Relaxed structures: Fm-3m RbH(100) on Fd-3m ZnGa2O4(100)

2 cells of RbH(100) on 1 of ZnGa2O4(100), with [010] along [011]; the film is strained by −1.3% and −1.3% in the plane and +0.4% along its normal. The learned potential PET-MAD placed the film on the substrate, for up to three pairs of terminations. DFT then relaxed up to 6 Å on each side of the interface, with the rest of the substrate held and the rest of the film rigid, and the same atoms of each slab alone.

The interface (18 Ga, 14 H, 36 O, 14 Rb and 9 Zn atoms), relaxed in r2SCAN+rVV10:
91
Lattice="5.8848 0 0 0 5.8848 0 0 0 53.76" pbc="T T F"
O 1.332 3.342 7.277
Ga 5.814 4.226 7.749
O 4.409 5.254 7.665
Zn 2.412 2.984 8.745
Ga 4.343 5.882 9.466
O 5.83 1.241 9.595
O 2.846 1.336 9.683
O 0.041 4.487 9.681
O 2.821 4.586 9.82
Ga 1.335 0.024 9.911
Zn 5.871 2.815 10.747
O 4.246 0.009 11.626
O 1.597 0.03 11.789
Ga 2.969 1.47 11.778
Ga 2.954 4.426 11.779
O 1.618 2.926 11.863
O 4.271 2.94 11.862
Zn 5.804 0 12.823
O 2.942 1.605 13.758
O 2.942 4.279 13.758
O 0 1.605 13.948
Ga 1.471 2.942 13.853
Ga 4.414 2.942 13.853
O 0 4.279 13.948
Zn 2.942 0 14.893
O 1.337 2.942 15.838
O 4.548 2.942 15.838
Ga 0 1.471 15.933
Ga 0 4.414 15.933
O 1.337 0 16.028
O 4.548 0 16.028
Zn 2.942 2.942 16.973
O 0 1.337 17.919
O 0 4.548 17.919
Ga 1.471 0 18.014
Ga 4.414 0 18.014
O 2.942 1.337 18.109
O 2.942 4.548 18.109
Zn 0 2.942 19.054
O 1.605 0 20
O 4.279 0 20
Ga 2.942 1.471 20.094
Ga 2.942 4.414 20.094
O 1.605 2.942 20.189
O 4.279 2.942 20.189
Zn 5.883 5.813 21.122
O 2.951 1.609 22.088
O 2.944 4.273 22.085
O 5.879 1.599 22.154
Ga 1.464 2.959 22.167
Ga 4.42 2.959 22.164
O 5.881 4.255 22.316
Zn 3 5.853 23.24
Ga 0.011 1.33 24.03
O 1.304 2.834 24.129
O 4.567 2.848 24.196
O 4.615 5.877 24.329
O 1.372 0.006 24.378
Ga 5.864 4.378 24.439
Zn 2.952 2.301 25.053
O 0.323 4.44 26.288
Ga 1.523 5.759 26.509
O 2.546 1.336 26.565
H 1.587 5.596 28.202
Rb 4.444 5.839 28.297
Rb 1.331 2.85 28.541
H 4.304 2.936 28.875
H 4.494 5.799 31.507
H 1.481 2.818 31.596
Rb 4.43 2.849 31.624
Rb 1.549 5.761 31.566
Rb 1.522 2.831 34.561
H 4.464 2.831 34.561
H 1.522 5.773 34.561
Rb 4.464 5.773 34.561
H 1.522 2.831 37.553
Rb 4.464 2.831 37.553
Rb 1.522 5.773 37.553
H 4.464 5.773 37.553
Rb 1.522 2.831 40.546
H 4.464 2.831 40.546
H 1.522 5.773 40.546
Rb 4.464 5.773 40.546
Rb 4.474 2.839 43.536
Rb 1.532 5.781 43.536
H 1.521 2.832 43.551
H 4.463 5.774 43.551
H 4.457 2.823 46.449
H 1.515 5.765 46.449
Rb 1.52 2.829 46.527
Rb 4.462 5.771 46.527

The strained slab of Fm-3m RbH(100) alone (14 H and 14 Rb atoms), relaxed in r2SCAN+rVV10:
28
Lattice="5.8848 0 0 0 5.8848 0 0 0 32" pbc="T T F"
Rb 1.542 2.814 7.022
Rb 4.485 5.756 7.022
H 4.482 2.811 7.117
H 1.54 5.754 7.117
H 1.542 2.813 10.01
Rb 4.486 2.815 10.023
Rb 1.544 5.757 10.023
H 4.484 5.756 10.01
Rb 1.544 2.815 13.011
H 4.486 2.815 13.011
H 1.544 5.757 13.011
Rb 4.486 5.757 13.011
H 1.544 2.815 16.004
Rb 4.486 2.815 16.004
Rb 1.544 5.757 16.004
H 4.486 5.757 16.004
Rb 1.544 2.815 18.996
H 4.486 2.815 18.996
H 1.544 5.757 18.996
Rb 4.486 5.757 18.996
H 1.543 2.815 22.001
Rb 4.497 2.823 21.987
Rb 1.554 5.765 21.987
H 4.485 5.758 22.001
H 4.479 2.807 24.9
H 1.537 5.749 24.9
Rb 1.542 2.812 24.978
Rb 4.484 5.755 24.978
